Relaxed surfaces of B7N7As3Ge3 (P-3)

Miller indices refer to the conventional cell with roughly a = 6.6 Å, c = 30.5 Å. A slab's termination, or an adsorbate's site, needn't be the most stable one. Unless it was free, the lattice is the bulk crystal's, which may come from another functional.

A (0001) slab (12 As, 28 B, 12 Ge and 28 N atoms), relaxed in r2SCAN:
80
Lattice="6.6038 0 0 -3.3019 5.7191 0 0 0 41.1527" pbc="T T F"
N 1.415 0.272 6.972
B 2.83 0.545 6.974
N 5.66 1.089 6.972
B 0.472 1.362 6.973
N 3.302 1.906 6.972
B 4.717 2.179 6.974
N 0.943 2.723 6.972
B 2.359 2.996 6.974
N -1.415 3.54 6.972
B 0 3.813 6.973
N 2.83 4.357 6.972
B -2.358 4.63 6.973
N 0.472 5.174 6.972
B 1.887 5.447 6.973
B 1.416 0.272 10.422
N 2.831 0.545 10.408
B 5.66 1.09 10.422
N 0.472 1.362 10.426
B 3.302 1.906 10.405
N 4.717 2.179 10.408
B 0.944 2.723 10.421
N 2.358 2.995 10.408
B -1.415 3.54 10.421
N 0 3.813 10.43
B 2.83 4.357 10.422
N -2.359 4.63 10.426
B 0.472 5.175 10.421
N 1.887 5.447 10.426
As -1.099 1.907 14.147
As 2.2 3.814 14.147
As -1.101 5.717 14.147
Ge 4.403 0.001 15.257
Ge 1.102 1.906 15.257
Ge 4.401 3.812 15.257
Ge 4.402 0.001 17.718
Ge 1.102 1.906 17.718
Ge 4.402 3.812 17.718
As -1.1 1.906 18.828
As 2.201 3.813 18.828
As -1.101 5.718 18.828
As 4.403 0.001 22.324
As 1.101 1.906 22.324
As 4.402 3.813 22.324
Ge -1.1 1.907 23.434
Ge 2.2 3.813 23.434
Ge -1.1 5.718 23.434
Ge -1.099 1.907 25.896
Ge 2.2 3.814 25.896
Ge -1.101 5.718 25.896
As 4.403 0.002 27.005
As 1.102 1.905 27.005
As 4.401 3.812 27.005
N 1.415 0.272 30.726
B 2.83 0.544 30.731
N 5.661 1.089 30.726
B 0.472 1.362 30.731
N 3.302 1.906 30.722
B 4.717 2.179 30.731
N 0.943 2.724 30.745
B 2.358 2.996 30.731
N -1.415 3.54 30.745
B 0 3.813 30.748
N 2.83 4.358 30.726
B -2.358 4.629 30.731
N 0.471 5.174 30.745
B 1.886 5.447 30.731
B 1.415 0.272 34.179
N 2.83 0.545 34.181
B 5.66 1.089 34.179
N 0.472 1.362 34.181
B 3.302 1.906 34.18
N 4.717 2.179 34.181
B 0.943 2.723 34.179
N 2.358 2.996 34.181
B -1.415 3.54 34.179
N 0 3.813 34.181
B 2.83 4.357 34.179
N -2.359 4.63 34.181
B 0.472 5.174 34.179
N 1.887 5.447 34.181

A (0001) slab (12 As, 28 B, 12 Ge and 28 N atoms), relaxed in r2SCAN:
80
Lattice="6.6038 0 0 -3.3019 5.7191 0 0 0 41.0632" pbc="T T F"
As 4.403 0 6.954
As 1.101 1.906 6.954
As -2.202 3.813 6.954
Ge 2.202 0 8.062
Ge -1.101 1.907 8.062
Ge 2.201 3.813 8.062
Ge 2.201 0 10.523
Ge -1.1 1.907 10.523
Ge 2.201 3.813 10.523
As 4.403 0.001 11.632
As 1.101 1.906 11.632
As 4.402 3.813 11.632
N 1.415 0.272 15.359
B 2.83 0.544 15.363
N 5.661 1.089 15.359
B 0.472 1.362 15.363
N 3.302 1.906 15.354
B 4.717 2.179 15.363
N 0.943 2.724 15.376
B 2.358 2.996 15.363
N -1.415 3.54 15.376
B 0 3.813 15.379
N 2.83 4.357 15.359
B -2.358 4.629 15.363
N 0.471 5.174 15.376
B 1.886 5.447 15.363
B 1.415 0.272 18.811
N 2.83 0.545 18.811
B 5.66 1.089 18.811
N 0.472 1.362 18.811
B 3.302 1.906 18.811
N 4.717 2.179 18.811
B 0.943 2.723 18.811
N 2.359 2.996 18.811
B -1.415 3.54 18.811
N 0 3.813 18.811
B 2.83 4.357 18.811
N -2.359 4.63 18.811
B 0.472 5.174 18.811
N 1.887 5.447 18.811
N 1.415 0.272 22.252
B 2.83 0.545 22.253
N 5.66 1.089 22.252
B 0.472 1.362 22.252
N 3.302 1.906 22.252
B 4.717 2.179 22.253
N 0.943 2.723 22.253
B 2.359 2.996 22.253
N -1.415 3.54 22.253
B 0 3.813 22.253
N 2.83 4.357 22.252
B -2.359 4.63 22.252
N 0.472 5.174 22.253
B 1.887 5.447 22.252
B 1.416 0.272 25.7
N 2.83 0.545 25.687
B 5.66 1.09 25.7
N 0.472 1.362 25.705
B 3.302 1.906 25.684
N 4.717 2.179 25.687
B 0.944 2.723 25.7
N 2.359 2.995 25.687
B -1.415 3.54 25.7
N 0 3.813 25.709
B 2.83 4.357 25.7
N -2.359 4.63 25.705
B 0.472 5.175 25.7
N 1.887 5.447 25.705
As -1.1 1.906 29.431
As 2.201 3.814 29.431
As -1.101 5.718 29.431
Ge 4.402 0 30.54
Ge 1.101 1.906 30.54
Ge -2.202 3.812 30.54
Ge 4.402 0 33.001
Ge 1.101 1.907 33.001
Ge -2.201 3.812 33.001
As 2.201 0 34.11
As -1.1 1.906 34.11
As 2.201 3.813 34.11
